Relaxed structures: Fm-3m PbS(100) on I-42d SiO2(001)

5 cells of PbS(100) on 4 of SiO2(001), with [031] along [100]; the film is strained by +4.0% and +4.0% in the plane and −1.1% along its normal. The learned potential PET-MAD placed the film on the substrate, for up to three pairs of terminations. DFT then relaxed up to 6 Å on each side of the interface, with the rest of the substrate held and the rest of the film rigid, and the same atoms of each slab alone.

The interface (80 O, 40 Pb, 40 S and 40 Si atoms), relaxed in r2SCAN+rVV10:
200
Lattice="9.7713 0 0 0 9.7713 0 0 0 53.76" pbc="T T F"
O 2.179 3.161 6.66
O 7.065 3.161 6.66
O 2.179 8.046 6.66
O 7.065 8.046 6.66
Si 2.685 4.274 7.547
Si 7.571 4.274 7.547
Si 2.685 9.159 7.547
Si 7.571 9.159 7.547
O 4.204 4.529 7.963
O 9.089 4.529 7.963
O 4.204 9.415 7.963
O 9.089 9.415 7.963
O 1.787 0.417 8.407
O 6.672 0.417 8.407
O 1.787 5.303 8.407
O 6.672 5.303 8.407
Si 0.332 0.199 9.086
Si 5.218 0.199 9.086
Si 0.332 5.085 9.086
Si 5.218 5.085 9.086
O 4.628 1.563 9.701
O 9.514 1.563 9.701
O 4.628 6.449 9.701
O 9.514 6.449 9.701
O 0.553 3.999 10.261
O 5.438 3.999 10.261
O 0.553 8.884 10.261
O 5.438 8.884 10.261
Si 0.057 2.606 10.895
Si 4.943 2.606 10.895
Si 0.057 7.492 10.895
Si 4.943 7.492 10.895
O 1.199 1.95 11.825
O 6.085 1.95 11.825
O 3.629 2.931 11.762
O 8.515 2.931 11.762
O 1.199 6.835 11.825
O 6.085 6.835 11.825
O 3.629 7.817 11.762
O 8.515 7.817 11.762
Si 2.443 2.443 12.728
Si 7.329 2.443 12.728
Si 2.443 7.329 12.728
Si 7.329 7.329 12.728
O 2.97 1.221 13.64
O 7.856 1.221 13.64
O 1.916 3.664 13.64
O 6.801 3.664 13.64
O 2.97 6.107 13.64
O 7.856 6.107 13.64
O 1.916 8.55 13.64
O 6.801 8.55 13.64
Si 2.443 0 14.552
Si 7.329 0 14.552
Si 2.443 4.886 14.552
Si 7.329 4.886 14.552
O 1.221 0.527 15.465
O 6.107 0.527 15.465
O 3.664 4.359 15.465
O 8.55 4.359 15.465
O 1.221 5.413 15.465
O 6.107 5.413 15.465
O 3.664 9.244 15.465
O 8.55 9.244 15.465
Si 0 0 16.377
Si 4.886 0 16.377
Si 0 4.886 16.377
Si 4.886 4.886 16.377
O 4.359 1.221 17.289
O 9.244 1.221 17.289
O 0.527 3.664 17.289
O 5.413 3.664 17.289
O 4.359 6.107 17.289
O 9.244 6.107 17.289
O 0.527 8.55 17.289
O 5.413 8.55 17.289
Si 0 2.443 18.201
Si 4.886 2.443 18.201
Si 0 7.329 18.201
Si 4.886 7.329 18.201
O 3.633 3.033 19.021
O 1.259 6.769 19.042
O 1.215 1.899 19.083
O 8.539 2.995 19.083
O 6.076 1.994 19.171
O 6.103 6.94 19.186
O 3.671 7.757 19.176
O 8.599 7.637 19.266
Si 2.502 2.346 19.933
Si 7.427 2.274 20
Si 2.432 7.204 20.047
Si 7.357 7.138 20.183
O 7.994 0.835 20.466
O 3.117 0.986 20.545
O 7.458 5.726 20.969
O 2.794 5.932 20.979
O 1.954 8.39 21.026
O 2.072 3.398 21.053
O 7.164 3.176 21.308
O 7.253 8.234 21.37
Si 2.381 0.04 21.637
Si 7.417 0.024 21.748
Si 2.161 4.761 21.895
O 5.922 0.556 22.023
Si 7.043 4.602 22.049
O 1.035 0.782 22.085
O 0.665 5.082 22.423
O 5.559 4.694 22.694
O 3.472 9.624 22.823
O 8.394 0.336 23.005
Si 4.815 0.725 23.181
O 4.445 2.301 23.228
O 3.063 4.529 23.212
Si 0.047 1.085 23.334
O 8.02 4.703 23.34
O 9.694 2.715 23.417
Si 4.487 3.874 23.624
Si 9.583 4.328 23.598
O 5.348 0.098 24.557
O 0.679 0.541 24.689
Pb 4.365 7.827 25.154
S 0.394 5.022 25.489
S 4.694 4.038 25.706
Pb 1.382 2.282 26.225
Pb 9.418 8.861 26.332
Pb 7.443 4.929 26.498
S 6.721 7.657 26.523
Pb 5.491 1.219 26.622
S 8.473 1.618 26.687
S 2.993 9.543 26.705
S 7.71 4.701 29.35
S 1.815 2.73 29.373
Pb 6.444 7.683 29.401
S 9.62 8.539 29.375
Pb 2.629 9.519 29.444
S 5.731 0.709 29.525
Pb 8.449 1.801 29.453
Pb 4.383 3.859 29.549
Pb 0.668 5.752 29.541
S 3.692 6.573 29.5
Pb 5.578 0.803 32.38
S 8.51 1.78 32.38
Pb 1.67 2.757 32.38
S 4.601 3.734 32.38
Pb 7.532 4.711 32.38
S 0.693 5.689 32.38
Pb 3.624 6.666 32.38
S 6.555 7.643 32.38
Pb 9.487 8.62 32.38
S 2.647 9.597 32.38
S 5.578 0.803 35.319
Pb 8.51 1.78 35.319
S 1.67 2.757 35.319
Pb 4.601 3.734 35.319
S 7.532 4.711 35.319
Pb 0.693 5.689 35.319
S 3.624 6.666 35.319
Pb 6.555 7.643 35.319
S 9.487 8.62 35.319
Pb 2.647 9.597 35.319
Pb 5.578 0.803 38.258
S 8.51 1.78 38.258
Pb 1.67 2.757 38.258
S 4.601 3.734 38.258
Pb 7.532 4.711 38.258
S 0.693 5.689 38.258
Pb 3.624 6.666 38.258
S 6.555 7.643 38.258
Pb 9.487 8.62 38.258
S 2.647 9.597 38.258
S 5.578 0.803 41.197
Pb 8.51 1.78 41.197
S 1.67 2.757 41.197
Pb 4.601 3.734 41.197
S 7.532 4.711 41.197
Pb 0.693 5.689 41.197
S 3.624 6.666 41.197
Pb 6.555 7.643 41.197
S 9.487 8.62 41.197
Pb 2.647 9.597 41.197
Pb 5.579 0.805 44.3
S 8.572 1.831 44.335
Pb 1.671 2.76 44.3
S 4.664 3.786 44.335
Pb 7.533 4.714 44.3
S 0.755 5.74 44.335
Pb 3.625 6.668 44.3
S 6.618 7.694 44.335
Pb 9.488 8.622 44.3
S 2.709 9.648 44.335
S 5.72 0.945 47.046
S 1.811 2.899 47.046
S 7.674 4.854 47.046
S 3.765 6.808 47.046
S 9.628 8.762 47.046
Pb 8.42 1.689 47.075
Pb 4.512 3.643 47.075
Pb 0.603 5.598 47.075
Pb 6.466 7.552 47.075
Pb 2.558 9.506 47.075

The strained slab of Fm-3m PbS(100) alone (40 Pb and 40 S atoms), relaxed in r2SCAN+rVV10:
80
Lattice="9.7713 0 0 0 9.7713 0 0 0 33.6" pbc="T T F"
Pb 5.59 0.907 6.513
S 8.416 1.567 6.542
Pb 1.685 2.861 6.51
S 4.504 3.526 6.541
Pb 7.549 4.815 6.515
S 0.601 5.477 6.548
Pb 3.638 6.772 6.511
S 6.459 7.434 6.542
Pb 9.502 8.721 6.512
S 2.549 9.386 6.54
S 5.53 0.689 9.246
S 1.621 2.647 9.245
S 7.486 4.599 9.249
S 3.576 6.557 9.248
S 9.434 8.508 9.247
Pb 8.479 1.774 9.284
Pb 4.572 3.729 9.284
Pb 0.663 5.683 9.283
Pb 6.524 7.633 9.282
Pb 2.613 9.592 9.28
Pb 5.548 0.793 12.395
S 8.479 1.77 12.395
Pb 1.639 2.748 12.395
S 4.571 3.725 12.395
Pb 7.502 4.702 12.395
S 0.662 5.679 12.395
Pb 3.594 6.656 12.395
S 6.525 7.633 12.395
Pb 9.457 8.61 12.395
S 2.617 9.587 12.395
S 5.548 0.793 15.334
Pb 8.479 1.77 15.334
S 1.639 2.748 15.334
Pb 4.571 3.725 15.334
S 7.502 4.702 15.334
Pb 0.662 5.679 15.334
S 3.594 6.656 15.334
Pb 6.525 7.633 15.334
S 9.457 8.61 15.334
Pb 2.617 9.587 15.334
Pb 5.548 0.793 18.273
S 8.479 1.77 18.273
Pb 1.639 2.748 18.273
S 4.571 3.725 18.273
Pb 7.502 4.702 18.273
S 0.662 5.679 18.273
Pb 3.594 6.656 18.273
S 6.525 7.633 18.273
Pb 9.457 8.61 18.273
S 2.617 9.587 18.273
S 5.548 0.793 21.212
Pb 8.479 1.77 21.212
S 1.639 2.748 21.212
Pb 4.571 3.725 21.212
S 7.502 4.702 21.212
Pb 0.662 5.679 21.212
S 3.594 6.656 21.212
Pb 6.525 7.633 21.212
S 9.457 8.61 21.212
Pb 2.617 9.587 21.212
Pb 5.549 0.796 24.315
Pb 1.64 2.75 24.315
Pb 7.503 4.704 24.315
Pb 3.595 6.658 24.315
Pb 9.457 8.613 24.315
S 8.542 1.822 24.35
S 4.633 3.776 24.35
S 0.725 5.73 24.35
S 6.588 7.684 24.35
S 2.679 9.639 24.35
S 5.689 0.935 27.062
Pb 8.39 1.679 27.09
S 1.781 2.89 27.062
Pb 4.481 3.634 27.09
S 7.644 4.844 27.062
Pb 0.573 5.588 27.09
S 3.735 6.798 27.062
Pb 6.436 7.542 27.09
S 9.598 8.752 27.062
Pb 2.527 9.496 27.09
